Relaxed point defects in NaBeP (P63/mmc)

Each is one defect in a periodic cell, named by the atoms that it adds and removes. Nearby atoms may have rearranged, and its site needn't be the most stable one. Unless it was free, the lattice is the bulk crystal's, which may come from another functional.

One interstitial Be atom (Be33Na32P32, charge +2), relaxed in r2SCAN+rVV10:
97
Lattice="11.0249 -6.3652 0 9.1874 3.1826 -8.6675 9.1874 3.1826 8.6675" pbc="T T T"
Be 14.701 -2.114 -6.501
Be 18.323 -2.086 -6.5
P 12.859 -1.056 -6.501
P 16.534 -1.051 -6.5
P 20.222 -1.083 -6.499
Be 12.918 1.033 -6.501
P 7.381 2.136 -6.5
P 11.012 2.137 -6.502
Be 9.196 3.184 -6.501
Na 12.865 -3.178 -4.333
Na 16.504 -3.167 -4.276
Na 7.349 -0.041 -4.275
Na 11.025 -0.042 -4.271
Na 14.699 0 -4.301
Na 18.342 0.019 -4.275
Na 22.082 0.021 -4.273
Na 12.899 3.202 -4.27
Na 16.532 3.176 -4.332
Na 9.194 3.178 -3.941
Be 14.702 -4.244 -2.184
P 11.019 -2.126 -2.163
P 14.692 -2.125 -2.167
Be 9.183 -1.073 -2.152
Be 12.86 -1.065 -2.164
Be 23.889 -1.061 -2.15
P 5.505 1.054 -2.173
P 12.858 1.054 -2.162
P 16.528 1.055 -2.165
P 20.206 1.057 -2.171
P 23.879 1.058 -2.166
Be 14.697 2.115 -2.162
Be 18.37 2.11 -2.182
Be 22.048 2.117 -2.17
P 14.692 4.237 -2.161
P 18.359 -2.123 -2.125
P 22.052 -2.122 -2.111
Be 16.527 -1.062 -2.148
Be 20.21 -1.053 -2.115
P 9.181 1.045 -2.115
Be 7.336 2.11 -2.119
Be 11.034 2.109 -2.114
Na 9.156 -3.163 -0.057
Na 12.895 -3.162 -0.061
Na 3.71 0.019 -0.064
Na 25.691 0.015 -0.058
Na 16.536 3.141 -0.059
Na 20.21 3.142 -0.064
Na 16.543 -3.173 -0.001
Na 7.345 -0.007 -0.002
Na 11.029 0.007 -0.005
Na 14.698 -0.004 -0.01
Na 18.365 -0.017 -0.001
Na 22.052 0.005 -0.001
Na 9.184 3.181 0.026
Na 12.857 3.172 -0.004
Be 12.929 -5.264 2.167
P 14.721 -4.232 2.167
Be 7.348 -2.118 2.167
Be 11.027 -2.061 2.167
Be 14.701 -2.109 2.167
Be 18.376 -2.119 2.167
Be 22.061 -2.12 2.167
P 9.189 -1.074 2.167
P 12.867 -1.063 2.167
P 16.539 -1.056 2.167
P 20.224 -1.061 2.167
P 5.513 -1.05 2.167
P 23.907 -1.044 2.166
Be 5.528 1.066 2.167
Be 9.195 1.057 2.167
Be 12.854 1.071 2.167
Be 16.532 1.06 2.167
Be 20.22 1.051 2.166
P 7.36 2.121 2.167
P 11.03 2.125 2.167
P 14.711 2.129 2.167
P 18.383 2.108 2.167
Be 14.653 4.218 2.167
Be 18.378 4.174 2.167
Na 16.543 -3.173 4.335
Na 11.029 0.007 4.338
Na 14.699 -0.003 4.344
Na 18.365 -0.016 4.334
Na 9.184 3.181 4.307
Na 12.857 3.172 4.337
P 22.052 -2.122 6.444
Be 20.21 -1.053 6.449
P 9.181 1.046 6.447
Be 11.035 2.109 6.446
P 18.36 -2.123 6.46
Be 16.528 -1.062 6.482
P 12.859 1.054 6.496
P 16.528 1.056 6.499
Be 7.335 2.109 6.452
Be 14.697 2.115 6.496
Na 9.195 3.177 8.274
Na 14.7 0 8.635

One Be vacancy (Be31Na32P32, charge -2), loosely relaxed in r2SCAN+rVV10:
95
Lattice="11.0249 -6.3652 0 9.1874 3.1826 -8.6675 9.1874 3.1826 8.6675" pbc="T T T"
Be 18.379 -2.114 -6.481
Be 22.05 -2.113 -6.473
P 12.87 -1.056 -6.506
P 16.545 -1.056 -6.497
Be 9.195 1.077 -6.481
Be 12.866 1.067 -6.494
Be 16.549 1.064 -6.479
P 7.36 2.131 -6.496
P 11.035 2.133 -6.494
Na 16.546 -3.177 -4.3
Na 7.358 0.022 -4.326
Na 11.02 0.025 -4.318
Na 14.718 -0.012 -4.308
Na 12.861 3.188 -4.289
Na 16.559 3.175 -4.309
Na 20.218 -3.022 -4.126
Na 18.508 -0.074 -4.132
Na 21.915 -0.078 -4.128
Be 14.675 -4.257 -2.168
P 18.291 -2.172 -2.167
P 22.135 -2.173 -2.165
P 10.993 -2.116 -2.167
P 14.649 -2.148 -2.168
Be 12.848 -1.088 -2.168
Be 16.51 -1.126 -2.168
Be 23.921 -1.119 -2.167
Be 9.164 -1.046 -2.168
P 5.476 1.039 -2.167
P 12.892 1.018 -2.168
P 16.552 1.042 -2.168
P 9.184 1.068 -2.167
P 23.877 1.056 -2.167
P 20.208 1.157 -2.168
Be 7.29 2.126 -2.166
Be 11.093 2.12 -2.166
Be 14.737 2.098 -2.168
Be 18.409 2.171 -2.168
P 14.747 4.232 -2.168
Na 20.218 -3.023 -0.207
Na 18.509 -0.073 -0.205
Na 21.916 -0.076 -0.204
Na 11.026 -6.355 0.008
Na 9.177 -3.167 0.009
Na 12.855 -3.18 0.01
Na 16.543 -3.175 -0.036
Na 3.673 0.005 0.001
Na 7.357 0.023 -0.009
Na 11.019 0.024 -0.017
Na 14.719 -0.012 -0.027
Na 25.707 -0.002 -0.018
Na 12.865 3.186 -0.044
Na 16.559 3.174 -0.027
Na 20.219 3.172 -0.036
Na 23.873 3.172 -0.013
Be 18.378 -2.114 2.146
Be 22.051 -2.113 2.139
Be 9.195 1.077 2.147
Be 16.549 1.064 2.144
Be 20.215 1.07 2.147
Be 23.887 1.063 2.146
P 11.03 -4.234 2.181
P 14.704 -4.238 2.177
Be 11.028 -2.113 2.186
Be 14.699 -2.12 2.187
P 5.523 -1.055 2.177
P 9.196 -1.05 2.171
P 12.87 -1.056 2.17
P 16.545 -1.056 2.162
P 20.217 -1.051 2.152
P 23.892 -1.056 2.156
Be 5.517 1.07 2.174
Be 12.866 1.066 2.159
P 7.36 2.131 2.16
P 11.035 2.133 2.159
P 14.711 2.128 2.156
P 18.383 2.133 2.162
Be 14.705 4.253 2.158
Na 20.212 -3.173 4.324
Na 14.686 -0.012 4.345
Na 18.364 0.015 4.323
Na 22.042 0.003 4.321
Na 12.861 3.188 4.331
Na 16.519 -3.184 4.351
Na 11.032 -0.01 4.369
P 18.354 -2.112 6.5
P 22.015 -2.108 6.5
Be 16.515 -1.056 6.5
Be 12.827 -1.017 6.501
Be 20.184 -1.047 6.5
P 9.188 1.107 6.5
P 12.863 1.094 6.5
P 16.514 1.066 6.5
Be 7.367 2.136 6.5
Be 11.026 2.144 6.5
Be 14.682 2.131 6.5

One Na vacancy (Be32Na31P32, charge -1), relaxed in r2SCAN+rVV10:
95
Lattice="11.0249 -6.3652 0 9.1874 3.1826 -8.6675 9.1874 3.1826 8.6675" pbc="T T T"
Be 14.71 -2.118 -6.509
Be 18.405 -2.133 -6.507
Be 22.03 -2.135 -6.503
P 12.874 -1.058 -6.499
P 16.555 -1.063 -6.517
Be 9.194 1.094 -6.502
Be 12.862 1.067 -6.478
P 20.221 -1.051 -6.437
P 7.353 2.122 -6.438
P 11.042 2.121 -6.438
Na 16.548 -3.176 -4.335
Na 7.357 0.007 -4.332
Na 11.027 0 -4.331
Na 14.703 -0.003 -4.333
Na 18.375 -0.014 -4.335
Na 22.047 -0.01 -4.331
Na 9.187 3.182 -4.331
Na 12.862 3.18 -4.331
Be 14.689 -4.253 -2.189
P 11.017 -2.138 -2.158
P 14.691 -2.127 -2.166
P 18.367 -2.126 -2.154
P 22.047 -2.126 -2.152
Be 9.186 -1.073 -2.156
Be 12.856 -1.071 -2.157
Be 16.532 -1.064 -2.157
Be 20.211 -1.064 -2.157
Be 23.891 -1.063 -2.156
P 5.504 1.054 -2.159
P 9.182 1.052 -2.152
P 12.857 1.055 -2.152
P 16.53 1.057 -2.167
P 20.207 1.057 -2.159
P 23.879 1.058 -2.169
Be 7.346 2.114 -2.158
Be 11.023 2.116 -2.152
Be 14.699 2.121 -2.156
Be 18.372 2.125 -2.189
Be 22.045 2.121 -2.158
P 14.702 4.244 -2.156
Na 9.224 -3.252 -0.002
Na 12.816 -3.257 -0.001
Na 5.514 -3.184 0
Na 16.523 -3.2 -0.004
Na 3.596 -0.006 0.002
Na 7.34 -0.018 0
Na 11.019 -0.024 0.003
Na 14.7 -0.001 0
Na 18.382 0.023 -0.004
Na 22.061 0.016 0
Na 25.807 0.004 -0.002
Na 9.188 3.182 0
Na 12.878 3.199 0.004
Na 20.176 3.249 0.002
Na 16.584 3.256 0.001
P 14.7 -4.245 2.155
Be 7.357 -2.124 2.158
Be 11.03 -2.127 2.189
Be 14.703 -2.123 2.156
Be 18.378 -2.118 2.151
Be 22.055 -2.116 2.158
P 5.523 -1.06 2.17
P 9.195 -1.06 2.159
P 12.872 -1.059 2.166
P 16.545 -1.056 2.151
P 20.22 -1.054 2.152
P 23.898 -1.056 2.159
Be 5.51 1.061 2.156
Be 9.191 1.062 2.157
Be 12.87 1.062 2.157
Be 16.545 1.069 2.156
Be 20.216 1.071 2.156
P 7.355 2.124 2.152
P 11.034 2.124 2.155
P 14.71 2.125 2.165
P 18.384 2.136 2.158
Be 14.712 4.251 2.189
Na 16.538 -3.182 4.33
Na 7.353 0.008 4.331
Na 11.027 0.01 4.335
Na 14.696 0.002 4.333
Na 18.375 -0.004 4.331
Na 22.043 -0.009 4.331
Na 9.187 3.182 4.331
Na 12.854 3.174 4.335
P 18.36 -2.123 6.438
P 22.049 -2.124 6.438
P 9.181 1.048 6.437
Be 16.54 -1.069 6.477
Be 20.207 -1.097 6.503
P 12.847 1.061 6.517
P 16.528 1.056 6.498
Be 7.372 2.132 6.503
Be 10.997 2.131 6.507
Be 14.692 2.116 6.509
